Relaxed structures from a DFT study of P on Sb's site at the coherent twin boundary on (111) in GaSb (F-43m)

They can include metastable forms and reference structures, such as a clean host or a free molecule. Learned potentials proposed many of the starting structures, and made any amorphous part.

A guest at one site (Ga120PSb119), relaxed in r2SCAN:
240
Lattice="13.009 -7.5107 0 0 15.0215 0 0 0 35.4334" pbc="T T T"
Ga 0.001 0 0.206
Sb 6.499 -3.752 2.639
Sb 10.869 -3.807 2.639
P 0 0 2.641
Sb 4.277 0.003 2.639
Sb 8.673 0 2.644
Sb 2.141 3.702 2.639
Sb 6.511 3.759 2.639
Sb 10.873 3.806 2.639
Sb 0 7.504 2.639
Sb 4.337 7.511 2.644
Sb 8.732 7.513 2.639
Sb 2.137 11.316 2.639
Ga 8.672 -5.006 3.515
Ga 10.85 -1.284 3.52
Ga 1.993 -1.15 3.451
Ga 6.472 -1.242 3.519
Ga 0.001 2.301 3.451
Ga 4.339 2.505 3.515
Ga 8.698 2.528 3.52
Ga 2.16 6.226 3.519
Ga 6.539 6.269 3.52
Ga 11.017 6.361 3.452
Ga 0.001 10.013 3.515
Ga 4.313 10.039 3.52
Sb 2.135 -1.232 6.124
Sb 0 2.465 6.124
Sb 10.874 6.278 6.125
Sb 8.677 -5.009 6.169
Sb 10.839 -1.257 6.17
Sb 6.501 -1.247 6.17
Sb 4.333 2.502 6.169
Sb 8.679 2.505 6.17
Sb 2.17 6.253 6.17
Sb 6.508 6.263 6.17
Sb 0 10.019 6.169
Sb 4.331 10.015 6.17
Ga 4.314 -2.49 7.022
Ga 0.001 4.981 7.021
Ga 8.696 5.021 7.022
Ga 10.847 -6.262 7.063
Ga 8.669 -2.507 7.058
Ga 2.164 1.249 7.062
Ga 6.504 1.258 7.058
Ga 10.848 1.251 7.058
Ga 4.342 5.003 7.058
Ga 2.163 8.761 7.058
Ga 6.507 8.769 7.058
Ga 0.001 12.525 7.063
Sb 10.841 -6.259 9.733
Sb 4.323 -2.496 9.705
Sb 8.669 -2.504 9.73
Sb 10.843 1.248 9.73
Sb 2.167 1.252 9.733
Sb 6.506 1.255 9.73
Sb 0 4.992 9.705
Sb 4.34 5.007 9.73
Sb 8.685 5.014 9.705
Sb 2.166 8.759 9.73
Sb 6.502 8.766 9.73
Sb 0 12.518 9.734
Ga 8.671 -5.007 10.62
Ga 2.165 -1.251 10.622
Ga 6.495 -1.253 10.609
Ga 10.845 -1.26 10.609
Ga -0.001 2.501 10.622
Ga 4.336 2.504 10.619
Ga 8.676 2.511 10.609
Ga 2.162 6.251 10.609
Ga 6.513 6.258 10.609
Ga 10.842 6.26 10.622
Ga -0.001 10.013 10.62
Ga 4.331 10.022 10.609
Sb 8.673 -5.007 13.273
Sb 2.169 -1.252 13.275
Sb 6.501 -1.253 13.265
Sb 10.844 -1.254 13.265
Sb 0 2.504 13.275
Sb 4.337 2.504 13.273
Sb 8.674 2.508 13.265
Sb 2.166 6.257 13.265
Sb 6.509 6.258 13.265
Sb 10.841 6.259 13.275
Sb 0 10.014 13.273
Sb 4.336 10.018 13.265
Ga 8.673 0 14.145
Ga 4.336 7.511 14.145
Ga 6.504 -3.755 14.156
Ga 10.84 -3.755 14.158
Ga 0 0 14.159
Ga 4.337 0 14.158
Ga 2.169 3.756 14.158
Ga 6.505 3.756 14.156
Ga 10.841 3.755 14.158
Ga 0 7.51 14.156
Ga 8.672 7.511 14.159
Ga 2.168 11.266 14.158
Sb 6.505 -3.755 16.813
Sb 10.841 -3.755 16.815
Sb 0 0 16.815
Sb 4.337 0 16.815
Sb 8.673 0 16.806
Sb 2.169 3.756 16.815
Sb 6.505 3.756 16.813
Sb 10.841 3.755 16.815
Sb 0 7.511 16.813
Sb 4.337 7.511 16.806
Sb 8.673 7.511 16.815
Sb 2.169 11.266 16.815
Ga 10.841 -6.259 17.701
Ga 4.336 -2.504 17.701
Ga 8.672 -2.502 17.699
Ga 2.168 1.252 17.701
Ga 6.506 1.251 17.699
Ga 10.84 1.25 17.699
Ga 0 5.007 17.701
Ga 4.337 5.009 17.699
Ga 8.672 5.007 17.701
Ga 2.169 8.761 17.699
Ga 6.503 8.762 17.699
Ga 0 12.518 17.701
Sb 10.841 -6.259 20.357
Sb 4.337 -2.504 20.358
Sb 8.673 -2.502 20.357
Sb 2.169 1.252 20.357
Sb 6.506 1.251 20.357
Sb 10.84 1.251 20.357
Sb 0 5.008 20.358
Sb 4.337 5.009 20.357
Sb 8.673 5.007 20.358
Sb 2.17 8.762 20.357
Sb 6.504 8.762 20.357
Sb 0 12.518 20.357
Ga 8.672 -5.007 21.242
Ga 2.168 -1.252 21.243
Ga 6.504 -1.252 21.245
Ga 10.841 -1.252 21.245
Ga 0 2.504 21.243
Ga 4.337 2.504 21.242
Ga 8.672 2.504 21.245
Ga 2.167 6.259 21.245
Ga 6.505 6.258 21.245
Ga 10.84 6.259 21.243
Ga 0 10.014 21.242
Ga 4.336 10.015 21.245
Sb 8.674 -5.007 23.897
Sb 2.169 -1.252 23.899
Sb 6.505 -1.253 23.901
Sb 10.843 -1.251 23.901
Sb 0 2.504 23.899
Sb 4.336 2.504 23.897
Sb 8.672 2.505 23.901
Sb 2.167 6.26 23.901
Sb 6.505 6.258 23.901
Sb 10.841 6.259 23.899
Sb 0 10.015 23.897
Sb 4.338 10.016 23.901
Ga 6.507 -3.757 24.794
Ga 10.84 -3.756 24.79
Ga 0 0 24.787
Ga 4.336 0 24.79
Ga 8.672 0 24.789
Ga 2.168 3.755 24.79
Ga 6.501 3.754 24.794
Ga 10.841 3.756 24.79
Ga 0 7.514 24.794
Ga 4.336 7.511 24.789
Ga 8.673 7.511 24.79
Ga 2.167 11.266 24.79
Sb 6.513 -3.759 27.47
Sb 10.843 -3.755 27.465
Sb 0.001 0.001 27.461
Sb 4.336 0 27.465
Sb 8.674 0.001 27.462
Sb 2.168 3.756 27.465
Sb 6.498 3.752 27.47
Sb 10.841 3.757 27.465
Sb 0.001 7.52 27.47
Sb 4.337 7.511 27.462
Sb 8.674 7.511 27.465
Sb 2.169 11.268 27.465
Ga 8.683 -5.011 28.368
Ga 6.507 -1.252 28.351
Ga 2.168 -1.25 28.354
Ga 10.843 -1.25 28.351
Ga 0.002 2.502 28.354
Ga 4.329 2.499 28.368
Ga 8.673 2.505 28.351
Ga 2.169 6.261 28.351
Ga 6.505 6.259 28.351
Ga 10.844 6.261 28.354
Ga 0.002 10.025 28.368
Ga 4.339 10.015 28.351
Sb 8.689 -5.016 31.027
Sb 2.168 -1.251 31.008
Sb 6.506 -1.254 31.003
Sb 10.842 -1.25 31.003
Sb 0 2.503 31.008
Sb 4.32 2.494 31.027
Sb 8.671 2.504 31.003
Sb 2.167 6.261 31.003
Sb 6.504 6.257 31.003
Sb 10.842 6.259 31.008
Sb 0 10.033 31.027
Sb 4.339 10.014 31.003
Ga 10.864 -6.271 31.923
Ga 4.338 -2.504 31.888
Ga 8.676 -2.504 31.888
Ga 2.146 1.239 31.923
Ga 6.503 1.25 31.888
Ga 10.841 1.255 31.888
Ga 0.001 5.008 31.888
Ga 4.335 5.007 31.888
Ga 8.673 5.007 31.888
Ga 2.169 8.765 31.888
Ga 6.507 8.761 31.888
Ga 0.001 12.544 31.923
Sb 4.332 -2.501 34.541
Sb 8.673 -2.503 34.541
Sb 6.505 1.252 34.541
Sb 10.841 1.252 34.541
Sb 0 5.002 34.541
Sb 4.337 5.008 34.541
Sb 8.678 5.01 34.541
Sb 2.169 8.762 34.541
Sb 6.505 8.763 34.541
Sb 10.872 -6.277 34.592
Sb 2.138 1.234 34.592
Sb 0 12.554 34.592
Ga 6.501 -3.753 35.419
Ga 10.838 -3.759 35.423
Ga 4.335 0.006 35.424
Ga 8.674 0.001 35.425
Ga 2.173 3.751 35.424
Ga 6.509 3.758 35.419
Ga 10.848 3.755 35.424
Ga 0.001 7.507 35.419
Ga 4.337 7.511 35.425
Ga 8.675 7.517 35.424
Ga 2.163 11.265 35.424

A guest at one site (Ga120PSb119), relaxed in r2SCAN:
240
Lattice="13.009 -7.5107 0 0 15.0215 0 0 0 35.4334" pbc="T T T"
Sb 6.506 -3.756 2.645
Sb 10.841 -3.755 2.644
Sb 0.001 0 2.645
Sb 4.337 0 2.644
Sb 2.169 3.756 2.644
Sb 6.504 3.755 2.645
Sb 10.841 3.755 2.644
Sb 0.001 7.512 2.645
Sb 8.673 7.511 2.644
Sb 2.169 11.266 2.644
Sb 8.673 0 2.651
Sb 4.337 7.511 2.651
Ga 8.675 -5.007 3.531
Ga 2.17 -1.251 3.529
Ga 6.504 -1.253 3.534
Ga 10.844 -1.252 3.534
Ga 0.001 2.504 3.529
Ga 4.336 2.504 3.531
Ga 8.674 2.507 3.534
Ga 2.167 6.258 3.534
Ga 6.508 6.258 3.534
Ga 10.842 6.259 3.529
Ga 0.001 10.016 3.531
Ga 4.338 10.017 3.534
Sb 8.674 -5.008 6.186
Sb 2.168 -1.251 6.185
Sb 6.501 -1.253 6.19
Sb 10.845 -1.254 6.19
Sb 0 2.503 6.185
Sb 4.335 2.503 6.186
Sb 8.674 2.509 6.19
Sb 2.165 6.256 6.19
Sb 6.509 6.258 6.19
Sb 10.842 6.26 6.185
Sb 0 10.016 6.186
Sb 4.336 10.019 6.19
Ga 10.844 -6.26 7.077
Ga 4.33 -2.499 7.091
Ga 8.673 -2.503 7.074
Ga 2.167 1.251 7.077
Ga 6.506 1.253 7.074
Ga 10.842 1.252 7.074
Ga 0.001 5 7.091
Ga 4.338 5.008 7.074
Ga 8.681 5.012 7.091
Ga 2.169 8.762 7.074
Ga 6.505 8.764 7.074
Ga 0.001 12.521 7.077
Sb 8.67 -2.504 9.746
Sb 10.842 1.25 9.746
Sb 6.505 1.254 9.746
Sb 4.339 5.007 9.746
Sb 2.166 8.761 9.746
Sb 6.503 8.765 9.746
Sb 10.841 -6.259 9.752
Sb 4.32 -2.494 9.77
Sb 2.167 1.252 9.751
Sb 0 4.988 9.77
Sb 8.689 5.017 9.77
Sb 0 12.519 9.751
Ga 8.671 -5.007 10.636
Ga 6.502 -1.25 10.635
Ga 10.839 -1.255 10.635
Ga 4.336 2.504 10.636
Ga 8.674 2.504 10.635
Ga 2.168 6.256 10.635
Ga 6.506 6.261 10.635
Ga -0.001 10.013 10.636
Ga 4.333 10.015 10.635
Ga 2.145 -1.239 10.67
Ga -0.001 2.477 10.67
Ga 10.863 6.272 10.67
Sb 8.678 -5.01 13.286
Sb 6.505 -1.252 13.286
Sb 10.841 -1.251 13.286
Sb 2.138 -1.234 13.336
Sb 0 2.469 13.336
Sb 4.332 2.501 13.286
Sb 8.673 2.503 13.286
Sb 2.168 6.26 13.286
Sb 6.504 6.259 13.286
Sb 10.871 6.277 13.336
Sb 0 10.02 13.286
Sb 4.337 10.014 13.286
Ga 6.508 -3.758 14.163
Ga 10.847 -3.754 14.168
Ga 4.334 -0.006 14.168
Ga 8.672 0 14.17
Ga 2.162 3.757 14.168
Ga 6.501 3.753 14.163
Ga 10.836 3.76 14.168
Ga -0.001 7.515 14.163
Ga 4.336 7.511 14.17
Ga 8.674 7.505 14.168
Ga 2.172 11.271 14.168
Ga -0.001 0 14.382
Sb 6.51 -3.759 16.816
Sb 10.872 -3.805 16.817
P 0 0 16.817
Sb 4.277 -0.003 16.817
Sb 8.672 0 16.822
Sb 2.136 3.706 16.817
Sb 6.498 3.752 16.816
Sb 10.868 3.808 16.817
Sb 0 7.518 16.816
Sb 4.336 7.511 16.822
Sb 8.732 7.508 16.817
Sb 2.141 11.318 16.817
Ga 11.016 -6.36 17.628
Ga 1.992 1.15 17.628
Ga -0.001 12.72 17.628
Ga 4.337 -2.505 17.693
Ga 8.696 -2.528 17.698
Ga 6.471 1.243 17.698
Ga 10.849 1.285 17.697
Ga -0.001 5.009 17.693
Ga 4.311 4.983 17.698
Ga 8.67 5.006 17.694
Ga 2.159 8.795 17.698
Ga 6.537 8.753 17.697
Sb 10.874 -6.279 20.303
Sb 4.332 -2.502 20.349
Sb 8.677 -2.505 20.35
Sb 2.134 1.232 20.303
Sb 6.5 1.248 20.35
Sb 10.839 1.257 20.35
Sb -0.001 5.003 20.349
Sb 4.331 5.006 20.35
Sb 8.675 5.009 20.349
Sb 2.169 8.768 20.35
Sb 6.508 8.759 20.35
Sb 0 12.557 20.303
Ga 8.695 -5.021 21.197
Ga 6.503 -1.257 21.233
Ga 10.844 -1.251 21.233
Ga 2.162 -1.249 21.236
Ga -0.001 2.497 21.236
Ga 4.312 2.49 21.197
Ga 8.668 2.506 21.233
Ga 2.162 6.26 21.233
Ga 6.504 6.254 21.233
Ga 10.845 6.261 21.236
Ga -0.001 10.041 21.197
Ga 4.339 10.017 21.233
Sb 8.686 -5.015 23.862
Sb 2.167 -1.251 23.888
Sb 6.506 -1.254 23.886
Sb 10.842 -1.25 23.886
Sb 0 2.502 23.888
Sb 4.322 2.496 23.862
Sb 8.67 2.503 23.886
Sb 2.167 6.261 23.886
Sb 6.503 6.257 23.886
Sb 10.842 6.259 23.888
Sb 0 10.03 23.862
Sb 4.339 10.014 23.886
Ga 6.515 -3.762 24.763
Ga 10.841 -3.756 24.773
Ga -0.001 0 24.78
Ga 4.335 -0.001 24.774
Ga 8.672 0 24.775
Ga 6.492 3.748 24.763
Ga 2.167 3.755 24.773
Ga 10.84 3.756 24.773
Ga -0.001 7.523 24.763
Ga 4.336 7.51 24.775
Ga 8.672 7.51 24.774
Ga 2.168 11.267 24.774
Sb 6.51 -3.758 27.44
Sb 10.841 -3.755 27.447
Sb 4.337 0 27.448
Sb 8.673 0 27.448
Sb 2.169 3.755 27.447
Sb 6.5 3.753 27.44
Sb 10.842 3.755 27.447
Sb 0.001 7.516 27.44
Sb 4.337 7.511 27.448
Sb 8.673 7.511 27.448
Sb 2.169 11.266 27.447
Sb 0.001 0 27.452
Ga 8.675 -5.007 28.34
Ga 2.17 -1.252 28.338
Ga 6.506 -1.254 28.334
Ga 10.844 -1.25 28.334
Ga 0.001 2.505 28.338
Ga 4.337 2.503 28.34
Ga 8.671 2.505 28.334
Ga 2.167 6.261 28.334
Ga 6.505 6.257 28.334
Ga 10.841 6.259 28.338
Ga 0.001 10.016 28.34
Ga 4.34 10.016 28.334
Sb 8.673 -5.007 30.993
Sb 2.169 -1.253 30.992
Sb 6.505 -1.253 30.989
Sb 10.842 -1.252 30.989
Sb 0 2.504 30.992
Sb 4.336 2.503 30.993
Sb 8.672 2.504 30.989
Sb 2.167 6.259 30.989
Sb 6.505 6.257 30.989
Sb 10.84 6.258 30.992
Sb 0 10.014 30.993
Sb 4.337 10.015 30.989
Ga 10.842 -6.259 31.878
Ga 4.338 -2.504 31.878
Ga 8.674 -2.502 31.877
Ga 2.168 1.252 31.878
Ga 6.506 1.251 31.877
Ga 10.84 1.252 31.877
Ga 0.001 5.008 31.878
Ga 4.336 5.008 31.877
Ga 8.673 5.007 31.878
Ga 2.17 8.762 31.877
Ga 6.504 8.761 31.877
Ga 0.001 12.518 31.878
Sb 10.841 -6.259 34.534
Sb 4.337 -2.504 34.534
Sb 8.673 -2.503 34.535
Sb 2.168 1.252 34.534
Sb 6.506 1.251 34.535
Sb 10.84 1.251 34.535
Sb 0 5.008 34.534
Sb 4.336 5.008 34.535
Sb 8.672 5.007 34.534
Sb 2.17 8.762 34.535
Sb 6.504 8.762 34.535
Sb 0 12.518 34.534
Ga 6.506 -3.756 35.421
Ga 10.842 -3.755 35.421
Ga 0.001 0 35.421
Ga 4.338 0 35.421
Ga 8.674 0 35.426
Ga 2.169 3.756 35.421
Ga 6.505 3.755 35.421
Ga 10.841 3.755 35.421
Ga 0.001 7.512 35.421
Ga 4.337 7.511 35.426
Ga 8.673 7.511 35.421
Ga 2.169 11.266 35.421
